Relaxed surfaces of GeSnSe2 (R3m)

Miller indices refer to the conventional cell with roughly a = 4.1 Å, c = 20.8 Å. A slab's termination, or an adsorbate's site, needn't be the most stable one. Unless it was free, the lattice is the bulk crystal's, which may come from another functional.

A (10-14) slab (5 Ge, 10 Se and 5 Sn atoms), relaxed in r2SCAN+rVV10 with the first 4 atoms held:
20
Lattice="4.0588 0 0 0 8.4434 0 0 0 26.2189" pbc="T T F"
Sn 0 4.199 12.988
Ge 0 8.421 12.988
Se 2.029 6.145 13.098
Se 2.029 1.723 13.231
Sn 0 0.102 7.261
Se 2.029 1.962 7.32
Ge 0 4.374 7.476
Se 2.029 6.028 7.47
Sn 2.029 2.069 10.134
Se 0 4.101 10.053
Ge 2.029 6.338 10.092
Se 0 8.14 10.09
Se 0 8.237 16.045
Se 0 3.838 16.107
Sn 2.029 6.247 16.068
Ge 2.029 2.029 16.181
Ge 0 4.215 18.698
Se 2.029 1.866 18.776
Sn 0 8.427 18.836
Se 2.029 5.874 18.859

A (11-20) slab (7 Ge, 14 Se and 7 Sn atoms), relaxed in r2SCAN+rVV10:
28
Lattice="7.03 0 0 2.3433 7.0232 0 0 0 26.4563" pbc="T T F"
Sn 4.799 3.576 7.115
Se 2.312 1.304 7.219
Se 6.966 5.092 7.233
Ge 0.253 0.019 7.297
Se 5.757 1.6 8.912
Ge 5.908 6.91 8.927
Se 3.449 5.26 9.016
Sn 1.173 3.465 9.065
Sn 4.778 3.278 11.182
Se 6.884 4.894 11.235
Se 2.225 1.182 11.277
Ge 2.561 6.812 11.314
Se 5.705 1.458 13.228
Sn 1.124 3.343 13.228
Se 3.379 5.175 13.228
Ge 5.803 6.901 13.228
Ge 2.561 6.812 15.142
Se 2.225 1.182 15.179
Se 6.884 4.894 15.221
Sn 4.778 3.278 15.274
Sn 1.173 3.465 17.392
Se 3.449 5.26 17.441
Se 5.757 1.6 17.544
Ge 5.908 6.91 17.529
Ge 0.253 0.019 19.16
Se 2.312 1.304 19.237
Se 6.966 5.092 19.223
Sn 4.799 3.576 19.342

A (10-17) slab (7 Ge, 14 Se and 7 Sn atoms), relaxed in r2SCAN+rVV10 with the first 12 atoms held:
28
Lattice="4.0588 0 0 -2.0294 10.7978 0 0 0 29.379" pbc="T T F"
Se 2.029 4.517 11.713
Ge 0 2.771 11.951
Se 2.029 0.61 12.673
Sn 2.029 9.504 13.094
Se 0 7.187 13.999
Ge 2.029 5.441 14.237
Se 0 3.279 14.959
Sn 2.029 1.376 15.38
Se 2.029 9.857 16.285
Ge 0 8.11 16.523
Se 2.029 5.949 17.245
Sn 0 4.046 17.666
Se 0 10.251 7.285
Ge 2.029 8.657 7.617
Se 0 6.014 8.238
Sn 2.029 4.207 8.726
Se 0 1.906 9.486
Ge 2.029 0.231 9.716
Se 2.029 8.795 10.249
Sn 0 6.903 10.795
Se 2.029 1.771 18.618
Ge 0 0.033 19.003
Se 0 8.639 19.406
Sn 2.029 6.705 19.914
Se 0 4.449 20.698
Ge 2.029 2.811 20.968
Se 0 0.358 21.725
Sn 0 9.379 22.076

A (21-34) slab (8 Ge, 16 Se and 8 Sn atoms), relaxed in r2SCAN+rVV10 with the first 16 atoms held:
32
Lattice="7.4039 0 0 2.225 10.5055 0 0 0 23.4048" pbc="T T F"
Ge 7.378 0.005 9.716
Sn 4.789 5.258 9.716
Se 5.895 2.672 9.765
Se 3.078 7.973 9.824
Ge 1.087 3.69 11.005
Sn 5.901 8.943 11.005
Se 1.965 1.152 11.112
Se 7.008 6.356 11.053
Sn 4.789 2.122 12.293
Ge 2.199 7.375 12.293
Se 8.12 10.041 12.341
Se 3.078 4.837 12.4
Ge 1.087 0.554 13.581
Se 7.008 3.22 13.63
Sn 5.901 5.807 13.581
Se 4.19 8.521 13.688
Se 5.831 5.88 7.286
Se 0.809 0.665 7.384
Sn 4.493 8.263 7.377
Ge 7.197 2.996 7.541
Se 6.685 9.533 8.409
Sn 3.23 1.495 8.512
Se 1.766 4.316 8.53
Ge 7.971 6.617 8.567
Se 3.404 1.781 14.896
Ge 2.409 4.196 14.853
Se 8.311 6.917 14.863
Sn 7.225 9.451 14.947
Ge 3.158 7.659 15.891
Se 7.181 0.176 15.959
Sn 5.876 2.516 16.041
Se 4.312 5.43 15.976
